Relaxed surfaces of LaZrSb (I4/mmm)

Miller indices refer to the conventional cell with roughly a = 4.4 Å, c = 17.6 Å. A slab's termination, or an adsorbate's site, needn't be the most stable one. Unless it was free, the lattice is the bulk crystal's, which may come from another functional.

A (001) slab (4 La, 4 Sb and 4 Zr atoms, net moment 0.7 μB), relaxed in r2SCAN:
12
Lattice="4.3841 0 0 0 4.3841 0 0 0 30.7756" pbc="T T F"
La 2.192 2.192 7.978
Sb 0 0 8.851
Zr 2.192 0 10.967
Zr 0 2.192 10.967
Sb 0 0 13.12
La 2.192 2.192 14.111
La 0 0 16.664
Sb 2.192 2.192 17.655
Zr 2.192 0 19.809
Zr 0 2.192 19.809
Sb 2.192 2.192 21.925
La 0 0 22.798

A (001) slab with Sb2Zr4 beyond the crystal's formula (6 La, 8 Sb and 10 Zr atoms, net moment 0.8 μB), relaxed in r2SCAN:
24
Lattice="6.2 0 0 0 6.2 0 0 0 30.7756" pbc="T T F"
La 3.1 0 8.026
Sb 0 0 8.81
Zr 0 3.1 8.817
Sb 3.1 3.1 8.81
Zr 1.558 1.541 10.943
Zr 4.642 1.541 10.943
Zr 1.558 4.659 10.943
Zr 4.642 4.659 10.943
Sb 0 0 13.124
Sb 3.1 3.1 13.126
La 3.1 0 14.104
La 0 3.1 14.153
La 0 0 16.623
La 3.1 3.1 16.672
Sb 3.1 0 17.65
Sb 0 3.1 17.652
Zr 1.558 1.559 19.833
Zr 4.642 1.559 19.833
Zr 1.558 4.641 19.833
Zr 4.642 4.641 19.833
Zr 0 0 21.959
Sb 3.1 0 21.965
Sb 0 3.1 21.966
La 3.1 3.1 22.749
